Relaxed crystal structures

Cu4CrSe5 (P4/mmm), relaxed in r2SCAN+rVV10:
{"group": "P4/mmm", "cell": {"a": 7.337, "c": 3.33}, "sites": [["Cu", "4l", 0.2565, 0, 0], ["Cr", "1d", 0.5, 0.5, 0.5], ["Se", "1b", 0, 0, 0.5], ["Se", "4n", 0.2155, 0.5, 0]]}

Cu4CrSe5 (P3m1), relaxed in r2SCAN+rVV10:
{"group": "P3m1", "cell": {"a": 3.775, "c": 15.767}, "sites": [["Cr", "1c", "2/3", "1/3", 0], ["Se", "1b", "1/3", "2/3", 0.0946], ["Cu", "1a", 0, 0, 0.1639], ["Se", "1a", 0, 0, 0.3098], ["Cu", "1c", "2/3", "1/3", 0.3622], ["Se", "1c", "2/3", "1/3", 0.5115], ["Cu", "1b", "1/3", "2/3", 0.5654], ["Se", "1b", "1/3", "2/3", 0.7142], ["Cu", "1a", 0, 0, 0.767], ["Se", "1a", 0, 0, 0.9185]]}

Cu4CrSe5 (P-3m1), relaxed in r2SCAN+rVV10:
{"group": "P-3m1", "cell": {"a": 3.799, "c": 15.598}, "sites": [["Cr", "1a", 0, 0, 0], ["Se", "2d", "1/3", "2/3", 0.0833], ["Cu", "2d", "1/3", "2/3", 0.2352], ["Se", "2d", "2/3", "1/3", 0.2864], ["Cu", "2d", "2/3", "1/3", 0.4345], ["Se", "1b", 0, 0, 0.5]]}

Cu4CrSe5 (R-3m), relaxed in r2SCAN+rVV10:
{"group": "R-3m", "cell": {"a": 3.842, "c": 90.406}, "sites": [["Se", "6c", 0, 0, 0.0133], ["Cu", "6c", 0, 0, 0.355], ["Se", "6c", 0, 0, 0.381], ["Cr", "6c", 0, 0, 0.7287], ["Se", "6c", 0, 0, 0.0761], ["Cu", "6c", 0, 0, 0.1024], ["Se", "6c", 0, 0, 0.4439], ["Cu", "6c", 0, 0, 0.4694], ["Se", "6c", 0, 0, 0.8136], ["Cu", "6c", 0, 0, 0.1594]]}

Cu4CrSe5 (P-3m1), relaxed in r2SCAN+rVV10:
{"group": "P-3m1", "cell": {"a": 7.549, "c": 28.254}, "sites": [["Cr", "1a", 0, 0, 0], ["Cu", "2d", "1/3", "2/3", 0.028], ["Se", "6i", 0.1566, 0.8434, 0.0528], ["Se", "2d", "2/3", "1/3", 0.0562], ["Cr", "6i", 0.8341, 0.1659, 0.1025], ["Se", "2c", 0, 0, 0.1492], ["Se", "6i", 0.5079, 0.4921, 0.1498], ["Cu", "2d", "1/3", "2/3", 0.175], ["Cu", "2c", 0, 0, 0.2332], ["Cu", "6i", 0.4997, 0.5003, 0.2329], ["Se", "2d", "1/3", "2/3", 0.2651], ["Se", "6i", 0.8339, 0.1661, 0.2628], ["Cu", "2d", "1/3", "2/3", 0.3509], ["Cu", "6i", 0.8273, 0.1727, 0.3458], ["Se", "2d", "2/3", "1/3", 0.381], ["Se", "6i", 0.1622, 0.8378, 0.3747], ["Cu", "2d", "2/3", "1/3", 0.4625], ["Cu", "6i", 0.2153, 0.7847, 0.4512], ["Se", "3f", 0.5, 0, 0.5]]}

Cu4CrSe5 (P-3m1), relaxed in r2SCAN+rVV10:
{"group": "P-3m1", "cell": {"a": 3.82, "c": 30.545}, "sites": [["Se", "2c", 0, 0, 0.0391], ["Cu", "2d", "1/3", "2/3", 0.0649], ["Se", "2d", "1/3", "2/3", 0.1417], ["Cr", "2c", 0, 0, 0.1846], ["Se", "2d", "2/3", "1/3", 0.227], ["Cu", "2d", "2/3", "1/3", 0.303], ["Se", "2c", 0, 0, 0.3366], ["Cu", "2d", "1/3", "2/3", 0.3682], ["Se", "2d", "1/3", "2/3", 0.4451], ["Cu", "2d", "2/3", "1/3", 0.4736]]}

Cu4CrSe5 (R3m), relaxed in r2SCAN+rVV10:
{"group": "R3m", "cell": {"a": 7.525, "c": 93.411}, "sites": [["Cr", "3a", 0, 0, 0], ["Cu", "3a", 0, 0, 0.3251], ["Cu", "3a", 0, 0, 0.6753], ["Se", "9b", 0.1577, 0.8423, 0.9841], ["Se", "3a", 0, 0, 0.65], ["Se", "9b", 0.8435, 0.1565, 0.0162], ["Se", "3a", 0, 0, 0.3506], ["Cr", "9b", 0.8333, 0.1667, 0.9692], ["Cr", "9b", 0.1659, 0.8341, 0.0312], ["Se", "3a", 0, 0, 0.0453], ["Se", "9b", 0.492, 0.508, 0.0457], ["Cu", "3a", 0, 0, 0.7201], ["Cu", "3a", 0, 0, 0.0706], ["Cu", "9b", 0.5012, 0.4988, 0.0708], ["Se", "3a", 0, 0, 0.7476], ["Se", "9b", 0.1657, 0.8343, 0.0798], ["Cu", "3a", 0, 0, 0.7738], ["Cu", "9b", 0.1696, 0.8304, 0.1047], ["Se", "3a", 0, 0, 0.4478], ["Se", "9b", 0.8367, 0.1633, 0.114], ["Cu", "3a", 0, 0, 0.4728], ["Cu", "9b", 0.8749, 0.1251, 0.1383], ["Se", "3a", 0, 0, 0.1567], ["Se", "9b", 0.5096, 0.4904, 0.1476], ["Se", "3a", 0, 0, 0.9552], ["Se", "9b", 0.5114, 0.4886, 0.9539], ["Cr", "3a", 0, 0, 0.6045], ["Cu", "3a", 0, 0, 0.2805], ["Cu", "3a", 0, 0, 0.9297], ["Se", "9b", 0.8217, 0.1783, 0.9212], ["Se", "3a", 0, 0, 0.2555], ["Cu", "9b", 0.1654, 0.8346, 0.9141], ["Se", "3a", 0, 0, 0.556], ["Se", "9b", 0.1655, 0.8345, 0.8882], ["Cu", "3a", 0, 0, 0.8781], ["Cu", "9b", 0.5014, 0.4986, 0.8788], ["Cu", "3a", 0, 0, 0.5302], ["Cu", "9b", 0.1702, 0.8298, 0.8615], ["Se", "3a", 0, 0, 0.8521], ["Se", "9b", 0.5051, 0.4949, 0.8519], ["Cu", "3a", 0, 0, 0.8275], ["Cu", "9b", 0.5222, 0.4778, 0.8263]]}

CuSe (F-43m), relaxed in r2SCAN+rVV10:
{"group": "F-43m", "cell": {"a": 5.415}, "sites": [["Cu", "4a", 0, 0, 0], ["Se", "4c", 0.25, 0.25, 0.25]]}

Cu4CrSe5 (P2/m), relaxed in r2SCAN+rVV10:
{"group": "P2/m", "cell": {"a": 6.553, "b": 3.792, "c": 31.134, "beta": 94.01}, "sites": [["Cu", "2m", 0.1076, 0, 0.4052], ["Cu", "2m", 0.171, 0, 0.4823], ["Cu", "2m", 0.2444, 0, 0.697], ["Cu", "2m", 0.3551, 0, 0.065], ["Cu", "2n", 0.1452, 0.5, 0.9352], ["Cu", "2n", 0.2825, 0.5, 0.297], ["Cu", "2n", 0.2931, 0.5, 0.3728], ["Cu", "2n", 0.3566, 0.5, 0.5873], ["Cr", "2m", 0.0583, 0, 0.1826], ["Cr", "2n", 0.4373, 0.5, 0.8169], ["Se", "2m", 0.0126, 0, 0.0383], ["Se", "2m", 0.1081, 0, 0.3299], ["Se", "2m", 0.1919, 0, 0.5568], ["Se", "2m", 0.2587, 0, 0.7735], ["Se", "2m", 0.3812, 0, 0.1403], ["Se", "2n", 0.1209, 0.5, 0.8599], ["Se", "2n", 0.2403, 0.5, 0.2237], ["Se", "2n", 0.3214, 0.5, 0.4481], ["Se", "2n", 0.383, 0.5, 0.6645], ["Se", "2n", 0.4876, 0.5, 0.9617]]}
